Relaxed surfaces of Sm2NiBi4 (P-4m2)

Miller indices refer to the conventional cell with roughly a = 4.5 Å, c = 9.6 Å. A slab's termination, or an adsorbate's site, needn't be the most stable one. Unless it was free, the lattice is the bulk crystal's, which may come from another functional.

A (001) slab (4 Bi, 1 Ni and 2 Sm atoms), relaxed in RPBE with the first 3 atoms held:
7
Lattice="4.5852 0 0 0 4.5852 0 0 0 22.4898" pbc="T T F"
Ni 0 0 9.917
Bi 0 2.293 11.23
Sm 2.293 0 12.104
Sm 0 2.293 8.07
Bi 2.293 0 8.349
Bi 0 0 14.768
Bi 2.293 2.293 14.819

A (001) slab (4 Bi, 1 Ni and 2 Sm atoms), relaxed in RPBE with the first 4 atoms held:
7
Lattice="4.5852 0 0 0 4.5852 0 0 0 22.4898" pbc="T T F"
Sm 0 2.293 6.82
Bi 2.293 0 7.099
Ni 0 0 8.667
Bi 0 2.293 9.98
Sm 2.293 0 10.664
Bi 0 0 13.38
Bi 2.293 2.293 13.427

A (001) slab (4 Bi, 1 Ni and 2 Sm atoms), relaxed in RPBE with the first 4 atoms held:
7
Lattice="4.5852 0 0 0 4.5852 0 0 0 22.4898" pbc="T T F"
Bi 2.293 2.293 6.42
Bi 0 0 6.472
Sm 2.293 0 9.136
Bi 0 2.293 10.01
Ni 0 0 11.406
Bi 2.293 0 12.929
Sm 0 2.293 13.196

A (001) slab with C added as an adsorbate (8 Bi, 1 C, 2 Ni and 4 Sm atoms), relaxed in RPBE with the first 8 atoms held:
15
Lattice="4.5852 4.5852 0 -4.5852 4.5852 0 0 0 22.4898" pbc="T T F"
Bi -2.293 2.293 6.42
Bi 2.293 2.293 6.42
Bi 0 0 6.472
Bi 0 4.585 6.472
Sm -2.293 4.585 9.136
Sm 2.293 4.585 9.136
Bi 0 2.293 10.01
Bi 0 6.878 10.01
Ni -0.001 0 11.401
Ni -0.001 4.585 11.401
Bi 2.292 4.484 12.785
Bi -2.293 4.687 12.785
Sm -0.029 2.293 13.293
Sm 0.027 6.878 13.293
C 2.292 2.293 13.887

A (001) slab with CH3 added as an adsorbate (8 Bi, 1 C, 3 H, 2 Ni and 4 Sm atoms), relaxed in RPBE with the first 8 atoms held:
18
Lattice="4.5852 4.5852 0 -4.5852 4.5852 0 0 0 22.4898" pbc="T T F"
Bi -2.293 2.293 6.42
Bi 2.293 2.293 6.42
Bi 0 0 6.472
Bi 0 4.585 6.472
Sm -2.293 4.585 9.136
Sm 2.293 4.585 9.136
Bi 0 2.293 10.01
Bi 0 6.878 10.01
Ni -0.003 4.61 11.351
Ni -0.004 9.148 11.355
Bi -2.294 4.582 12.777
Bi 2.286 4.581 12.778
Sm -0.007 6.876 13.203
Sm -0.005 2.28 13.468
C -0.008 2.19 15.925
H 0.063 1.166 16.33
H -0.931 2.635 16.34
H 0.838 2.76 16.35

A (001) slab with CH3 added as an adsorbate (8 Bi, 1 C, 3 H, 2 Ni and 4 Sm atoms), relaxed in RPBE with the first 8 atoms held:
18
Lattice="4.5852 4.5852 0 -4.5852 4.5852 0 0 0 22.4898" pbc="T T F"
Bi -2.293 2.293 6.42
Bi 2.293 2.293 6.42
Bi 0 0 6.472
Bi 0 4.585 6.472
Sm -2.293 4.585 9.136
Sm 2.293 4.585 9.136
Bi 0 2.293 10.01
Bi 0 6.878 10.01
Ni -0.001 4.589 11.271
Ni 0 9.168 11.401
Bi -2.117 4.574 12.734
Bi 2.116 4.575 12.733
Sm -0.001 1.933 13.441
Sm -0.002 7.209 13.387
C -0.014 0.158 15.383
H -3.688 5.174 15.846
H 3.701 5.298 15.798
H -0.11 8.341 15.885
